Relaxed point defects in Ti4C3 (C2/m)

Each is one defect in a periodic cell, named by the atoms that it adds and removes. Nearby atoms may have rearranged, and its site needn't be the most stable one. Unless it was free, the lattice is the bulk crystal's, which may come from another functional.

As in place of one Ti atom (AsC27Ti35), relaxed in r2SCAN:
63
Lattice="0 -9.2782 0 8.7688 0 4.6801 -8.0119 4.6391 4.6517" pbc="T T T"
C -0.005 -6.193 0.016
C -0.005 -3.085 0.016
C 2.286 -6.191 1.262
C 2.286 -3.088 1.262
C 2.233 0 1.266
Ti 0.359 -6.158 2.15
Ti 0.359 -3.121 2.15
As 0.352 0 2.208
Ti 2.787 -7.736 2.539
Ti -2.786 -6.169 2.533
Ti 2.819 -4.639 2.538
Ti -2.786 -3.11 2.533
Ti 2.787 -1.542 2.539
Ti -2.773 0 2.53
C -4.726 -6.181 3.416
C 0.9 -4.639 3.437
C -4.726 -3.097 3.416
C -4.701 0 3.414
C 0.861 -7.717 3.455
C 0.861 -1.561 3.455
Ti -0.939 -4.639 4.53
Ti -6.523 -3.089 4.524
Ti -6.506 0 4.549
Ti -6.523 3.089 4.524
Ti 4.685 -6.188 4.565
Ti 4.685 -3.09 4.565
Ti -0.928 -1.564 4.576
Ti 4.69 0 4.571
Ti -0.928 1.564 4.576
C 3.202 -7.734 4.677
Ti 7.285 -7.748 4.744
C 3.194 -4.639 4.662
C -2.438 -3.099 4.669
C 3.202 -1.544 4.677
Ti 7.285 -1.53 4.744
C -2.399 0 4.676
C -2.438 3.099 4.669
Ti 1.695 -6.182 4.804
Ti -3.933 -4.639 4.773
Ti 7.273 -4.639 4.794
Ti 1.695 -3.096 4.804
Ti -3.926 -1.548 4.776
Ti 1.668 0 4.789
Ti -3.926 1.548 4.776
C 5.474 -4.639 5.918
C -0.134 -3.075 5.892
C 5.524 -1.544 5.933
C -0.114 0 5.915
C 5.524 1.544 5.933
C -0.134 3.075 5.892
Ti 3.533 -4.639 6.806
Ti -2.073 -3.094 6.796
Ti 3.548 -1.542 6.81
Ti -2.062 0 6.812
Ti 3.548 1.542 6.81
Ti -2.073 3.094 6.796
Ti 0.379 -4.639 7.096
Ti 0.395 -1.543 7.191
Ti 0.395 1.543 7.191
C -1.552 -4.639 8.054
C -1.533 -1.551 8.082
C -1.533 1.551 8.082
C 0.812 -4.639 9.124

As in place of one C atom (AsC26Ti36), relaxed in r2SCAN:
63
Lattice="0 -9.2782 0 8.7688 0 4.6801 -8.0119 4.6391 4.6517" pbc="T T T"
C 0 -6.146 0
C 0 -3.132 0
As 0 0 0
C 2.331 -6.166 1.28
C 2.331 -3.112 1.28
C 2.303 0 1.273
Ti 0.369 -6.18 2.138
Ti 0.369 -3.098 2.138
Ti 0.407 0 2.332
Ti -2.787 -6.176 2.511
Ti 2.827 -4.639 2.547
Ti -2.787 -3.102 2.511
Ti -2.76 0 2.5
Ti 2.839 -7.726 2.55
Ti 2.839 -1.552 2.55
C -4.684 -6.193 3.416
C 0.88 -4.639 3.41
C -4.684 -3.085 3.416
C -4.688 0 3.411
C 0.911 -7.706 3.461
C 0.911 -1.572 3.461
Ti -0.953 -4.639 4.491
Ti -0.913 -1.54 4.547
Ti -6.496 0 4.543
Ti 4.677 0 4.55
Ti -0.913 1.54 4.547
C -2.413 -6.188 4.643
Ti 4.64 -6.168 4.559
C -2.413 -3.091 4.643
Ti 4.64 -3.11 4.559
Ti -6.386 -2.938 4.558
C -2.403 0 4.644
Ti -6.386 2.938 4.558
C 3.16 -4.639 4.687
C 3.17 -1.548 4.689
C 3.17 1.548 4.689
Ti 7.143 -7.577 4.774
Ti 1.67 -6.179 4.785
Ti -3.92 -4.639 4.782
Ti 7.252 -4.639 4.789
Ti 1.67 -3.099 4.785
Ti 7.143 -1.701 4.774
Ti -3.883 -1.529 4.772
Ti 1.71 0 4.84
Ti -3.883 1.529 4.772
C 5.445 -4.639 5.921
C -0.154 -3.067 5.87
C 5.441 -1.554 5.915
C -0.123 0 5.921
C 5.441 1.554 5.915
C -0.154 3.067 5.87
Ti 3.516 -4.639 6.831
Ti -2.083 -3.087 6.782
Ti 3.544 -1.537 6.82
Ti -2.07 0 6.785
Ti 3.544 1.537 6.82
Ti -2.083 3.087 6.782
Ti 0.349 -4.639 7
Ti 0.388 -1.541 7.194
Ti 0.388 1.541 7.194
C -1.546 -4.639 8.059
C -1.574 -1.527 8.052
C -1.574 1.527 8.052
